Relaxed structures: Ibam SiS2(110) on Fm-3m SrO(100)

4 cells of SiS2(110) on 9 of SrO(100), with [001] along [011]; the film is strained by −0.8% and −1.1% in the plane and +0.5% along its normal. The learned potential PET-MAD placed the film on the substrate, for up to three pairs of terminations. DFT then relaxed up to 6 Å on each side of the interface, with the rest of the substrate held and the rest of the film rigid, and the same atoms of each slab alone.

The interface (63 O, 64 S, 32 Si and 63 Sr atoms), relaxed in r2SCAN+rVV10:
222
Lattice="10.9224 0 0 0 10.9224 0 0 0 50.4" pbc="T T F"
Sr 0 0 7.196
Sr 3.64 0 7.196
Sr 7.281 0 7.196
Sr 0 3.641 7.196
Sr 3.64 3.641 7.196
Sr 7.281 3.641 7.196
Sr 0 7.282 7.196
Sr 3.64 7.282 7.196
Sr 7.281 7.282 7.196
O 1.819 1.816 7.267
O 5.46 1.816 7.267
O 9.101 1.816 7.267
O 1.819 5.457 7.267
O 5.46 5.457 7.267
O 9.101 5.457 7.267
O 1.819 9.098 7.267
O 5.46 9.098 7.267
O 9.101 9.098 7.267
O 3.639 0.001 9.748
O 7.28 0.001 9.748
O 10.921 0.001 9.748
Sr 1.821 1.822 9.746
Sr 5.462 1.822 9.746
Sr 9.102 1.822 9.746
O 3.639 3.642 9.748
O 7.28 3.642 9.748
O 10.921 3.642 9.748
Sr 1.821 5.463 9.746
Sr 5.462 5.463 9.746
Sr 9.102 5.463 9.746
O 3.639 7.283 9.748
O 7.28 7.283 9.748
O 10.921 7.283 9.748
Sr 1.821 9.104 9.746
Sr 5.462 9.104 9.746
Sr 9.102 9.104 9.746
Sr 0 0 12.328
Sr 3.641 0 12.328
Sr 7.282 0 12.328
O 1.82 1.82 12.328
O 5.461 1.82 12.328
O 9.102 1.82 12.328
Sr 0 3.641 12.328
Sr 3.641 3.641 12.328
Sr 7.282 3.641 12.328
O 1.82 5.461 12.328
O 5.461 5.461 12.328
O 9.102 5.461 12.328
Sr 0 7.282 12.328
Sr 3.641 7.282 12.328
Sr 7.282 7.282 12.328
O 1.82 9.102 12.328
O 5.461 9.102 12.328
O 9.102 9.102 12.328
O 0 0 14.902
O 3.641 0 14.902
O 7.282 0 14.902
Sr 1.82 1.82 14.902
Sr 5.461 1.82 14.902
Sr 9.102 1.82 14.902
O 0 3.641 14.902
O 3.641 3.641 14.902
O 7.282 3.641 14.902
Sr 1.82 5.461 14.902
Sr 5.461 5.461 14.902
Sr 9.102 5.461 14.902
O 0 7.282 14.902
O 3.641 7.282 14.902
O 7.282 7.282 14.902
Sr 1.82 9.102 14.902
Sr 5.461 9.102 14.902
Sr 9.102 9.102 14.902
Sr 0 0 17.477
Sr 3.641 0 17.477
Sr 7.282 0 17.477
O 1.82 1.82 17.477
O 5.461 1.82 17.477
O 9.102 1.82 17.477
Sr 0 3.641 17.477
Sr 3.641 3.641 17.477
Sr 7.282 3.641 17.477
O 1.82 5.461 17.477
O 5.461 5.461 17.477
O 9.102 5.461 17.477
Sr 0 7.282 17.477
Sr 3.641 7.282 17.477
Sr 7.282 7.282 17.477
O 1.82 9.102 17.477
O 5.461 9.102 17.477
O 9.102 9.102 17.477
O 3.642 3.641 20.047
Sr 1.82 5.468 20.038
Sr 5.464 5.468 20.038
Sr 9.103 5.458 20.041
O 3.642 0.008 20.083
Sr 1.819 1.817 20.052
Sr 5.465 1.817 20.052
Sr 9.103 1.821 20.053
O 0.002 3.642 20.072
O 7.282 3.642 20.073
O 0.001 7.287 20.07
O 3.642 7.283 20.075
O 7.283 7.287 20.069
Sr 1.827 9.106 20.064
Sr 5.457 9.106 20.064
Sr 9.103 9.105 20.058
O 0.003 10.92 20.082
O 7.281 10.92 20.082
O 1.81 1.831 22.543
O 5.475 1.832 22.543
O 9.103 1.814 22.524
Sr 3.642 3.666 22.544
O 1.818 5.465 22.511
O 5.467 5.465 22.512
O 9.104 5.468 22.513
O 1.855 9.104 22.55
Sr 3.643 0.022 22.639
Sr 7.29 0.014 22.618
Sr 10.918 0.014 22.619
Sr 0.003 3.652 22.6
Sr 7.281 3.652 22.601
Sr 3.643 7.27 22.62
Sr 7.29 7.255 22.59
Sr 10.918 7.255 22.591
O 5.432 9.104 22.552
O 9.105 9.098 22.553
S 0.692 8.949 25.246
S 6.641 8.952 25.245
S 3.673 3.133 25.603
S 9.146 3.075 25.593
S 3.666 10.662 26.323
S 0.908 5.16 26.587
S 6.449 5.155 26.567
S 3.668 7.43 26.617
Si 2.285 9.063 26.645
Si 5.048 9.065 26.644
S 9.13 10.71 26.948
Si 5.053 3.648 27.132
Si 7.786 3.597 27.145
Si 2.305 3.651 27.142
Si 7.761 9.084 27.071
Si 10.498 9.083 27.075
Si 10.494 3.599 27.156
S 9.129 7.49 27.446
S 0.969 2.071 27.645
S 6.388 2.066 27.629
S 1.177 9.249 28.47
S 6.16 9.249 28.466
S 9.133 4.047 28.728
S 3.686 4.159 28.685
S 3.683 0.468 30.309
S 9.145 0.457 30.319
S 0.952 5.922 30.313
S 6.416 5.923 30.312
S 0.955 2.406 31.47
S 6.416 2.406 31.47
S 3.685 7.867 31.47
S 9.147 7.867 31.47
Si 2.319 0.833 31.904
Si 5.049 0.836 31.903
Si 7.78 0.833 31.904
Si 10.51 0.836 31.903
Si 2.318 6.297 31.903
Si 5.05 6.294 31.904
Si 7.779 6.297 31.903
Si 10.511 6.294 31.904
S 3.683 4.723 32.338
S 9.144 4.723 32.338
S 0.952 10.185 32.338
S 6.413 10.185 32.338
S 3.684 1.209 33.491
S 9.146 1.209 33.491
S 0.954 6.67 33.491
S 6.415 6.67 33.491
S 0.954 3.113 35.153
S 6.415 3.113 35.153
S 3.684 8.574 35.153
S 9.146 8.574 35.153
S 3.685 5.063 36.307
S 9.147 5.063 36.307
S 0.955 10.524 36.307
S 6.416 10.524 36.307
Si 2.318 3.493 36.74
Si 5.05 3.49 36.741
Si 7.779 3.493 36.74
Si 10.511 3.49 36.741
Si 2.319 8.951 36.741
Si 5.049 8.954 36.74
Si 7.78 8.951 36.741
Si 10.51 8.954 36.74
S 3.683 1.919 37.175
S 9.144 1.919 37.175
S 0.952 7.38 37.175
S 6.413 7.38 37.175
S 0.954 3.866 38.328
S 6.415 3.866 38.328
S 3.684 9.327 38.328
S 9.146 9.327 38.328
S 0.954 0.394 40.006
S 6.415 0.394 40.006
S 3.684 5.855 40.006
S 9.145 5.855 40.006
S 3.682 2.297 41.269
S 9.143 2.297 41.269
S 0.951 7.758 41.269
S 6.412 7.758 41.269
Si 2.315 0.701 41.61
Si 5.049 0.702 41.607
Si 7.776 0.701 41.61
Si 10.51 0.702 41.607
Si 2.318 6.163 41.607
Si 5.045 6.162 41.61
Si 7.78 6.163 41.607
Si 10.507 6.162 41.61
S 0.951 4.573 41.97
S 6.412 4.573 41.97
S 3.682 10.034 41.97
S 9.143 10.034 41.97
S 0.952 0.999 43.214
S 6.413 0.999 43.214
S 3.682 6.46 43.214
S 9.143 6.46 43.214

The strained slab of Ibam SiS2(110) alone (64 S and 32 Si atoms), relaxed in r2SCAN+rVV10:
96
Lattice="10.9224 0 0 0 10.9224 0 0 0 32" pbc="T T F"
S 3.684 3.344 7.118
S 9.145 3.345 7.118
S 0.954 8.807 7.118
S 6.416 8.806 7.118
S 0.953 5.233 8.352
S 6.415 5.233 8.353
S 3.685 10.696 8.354
S 9.146 10.695 8.355
Si 2.322 3.646 8.72
Si 5.046 3.646 8.72
Si 7.783 3.646 8.72
Si 10.507 3.646 8.721
Si 2.316 9.108 8.72
Si 5.053 9.107 8.72
Si 7.778 9.107 8.721
Si 10.514 9.107 8.721
S 0.954 2.051 9.064
S 6.414 2.05 9.064
S 3.685 7.512 9.062
S 9.146 7.511 9.063
S 3.684 3.958 10.326
S 9.145 3.96 10.326
S 0.954 9.419 10.326
S 6.415 9.419 10.326
S 3.686 0.479 11.993
S 9.147 0.479 11.993
S 0.955 5.939 11.993
S 6.416 5.939 11.993
S 0.957 2.43 13.147
S 6.418 2.43 13.147
S 3.688 7.891 13.147
S 9.149 7.891 13.147
Si 2.321 0.857 13.582
Si 5.051 0.859 13.58
Si 7.783 0.857 13.582
Si 10.512 0.859 13.58
Si 2.321 6.321 13.58
Si 5.052 6.318 13.582
Si 7.782 6.321 13.58
Si 10.513 6.318 13.582
S 3.685 4.747 14.015
S 9.146 4.747 14.015
S 0.954 10.208 14.015
S 6.415 10.208 14.015
S 3.687 1.232 15.168
S 9.148 1.232 15.168
S 0.956 6.694 15.168
S 6.417 6.694 15.168
S 0.956 3.137 16.831
S 6.417 3.137 16.831
S 3.687 8.598 16.831
S 9.148 8.598 16.831
S 3.688 5.087 17.984
S 9.149 5.087 17.984
S 0.957 10.548 17.984
S 6.418 10.548 17.984
Si 2.321 3.516 18.417
Si 5.052 3.514 18.419
Si 7.782 3.516 18.417
Si 10.513 3.514 18.419
Si 2.321 8.975 18.419
Si 5.051 8.978 18.417
Si 7.783 8.975 18.419
Si 10.512 8.978 18.417
S 3.685 1.943 18.852
S 9.146 1.943 18.852
S 0.954 7.404 18.852
S 6.415 7.404 18.852
S 0.956 3.889 20.005
S 6.417 3.889 20.005
S 3.687 9.351 20.005
S 9.148 9.351 20.005
S 0.956 0.418 21.684
S 6.417 0.418 21.684
S 3.686 5.879 21.684
S 9.148 5.879 21.684
S 3.684 2.321 22.947
S 9.145 2.321 22.947
S 0.953 7.782 22.947
S 6.414 7.782 22.947
Si 2.317 0.725 23.287
Si 5.051 0.726 23.284
Si 7.778 0.725 23.287
Si 10.512 0.726 23.284
Si 2.321 6.187 23.284
Si 5.048 6.186 23.287
Si 7.782 6.187 23.284
Si 10.509 6.186 23.287
S 0.954 4.596 23.648
S 6.415 4.596 23.648
S 3.684 10.058 23.648
S 9.145 10.058 23.648
S 0.954 1.023 24.892
S 6.415 1.023 24.892
S 3.684 6.484 24.892
S 9.146 6.484 24.892
